Computed properties of HPbSeCl (C2/m)

This crystal was derived from HPbSeBr (C2/m; itself a constructed crystal) by replacing Br by Cl.

Method
r2SCAN+rVV10: meta-GGA DFT (our DFT code), gave the structure
HSE06: hybrid DFT (our DFT code), at the r2SCAN+rVV10 geometry
rVV10: plane-wave DFT (our DFT code), relaxed for itself

Computing times, on virtual CPUs of a shared AMD EPYC server
Method | k-points | One run
r2SCAN+rVV10 (our DFT code) | 7×7×3 | 61 s on 1 CPU
r2SCAN+rVV10 (VASP) | 7×7×3 | not given
rVV10 (our DFT code) | 7×7×3 | 47 s on 1 CPU
SCAN (GPAW) | 7×7×3 | not given
HSEsol (VASP) | 4×4×2 | not given
HSE06 (our DFT code) | 4×4×2 | 63 s on 1 CPU
One run is the wall time to compute the 8-atom cell from scratch, at fixed geometry with those k-points, plus any analysis of its bands, orbitals and charges, which differs between methods.

Spin-orbit coupling is left out of the properties listed below, though the crystal holds Pb.

Structure
The crystal is monoclinic (C2/m). Its primitive cell in JSON:
{"lattice_angstrom": [[5.5305, -2.1419, -0.1297], [5.5305, 2.1419, -0.1297], [-3.5775, 0.0, 8.2853]], "species": ["H", "H", "Se", "Se", "Cl", "Cl", "Pb", "Pb"], "fractional": [[0.0784, 0.0784, 0.6591], [0.9216, 0.9216, 0.3409], [0.1828, 0.1828, 0.599], [0.8172, 0.8172, 0.401], [0.3969, 0.3969, 0.1086], [0.6031, 0.6031, 0.8914], [0.1763, 0.1763, 0.1781], [0.8237, 0.8237, 0.8219]]}

Properties
Band gap (eV): r2SCAN+rVV10 gives 2.06, HSE06 gives 2.44, rVV10 gives 1.60
Formation energy (eV/atom): r2SCAN+rVV10 gives −0.675, rVV10 gives −0.607
Volume per atom (Å³): r2SCAN+rVV10 gives 24.29, rVV10 gives 25.05
Harmonic-mean electron mass (m_e): r2SCAN+rVV10 gives 0.678, rVV10 gives 0.827

In r2SCAN+rVV10 the gap is indirect; the valence edge is mainly Se p; the conduction edge is mainly Pb p. Local-orbital LDA in the program CP2K disagrees on the volume per atom, giving 22.44 Å³.

Stability
At 0 K, r2SCAN+rVV10 finds no imaginary vibration at the zone centre, though rVV10 finds almost no stiffness against one strain.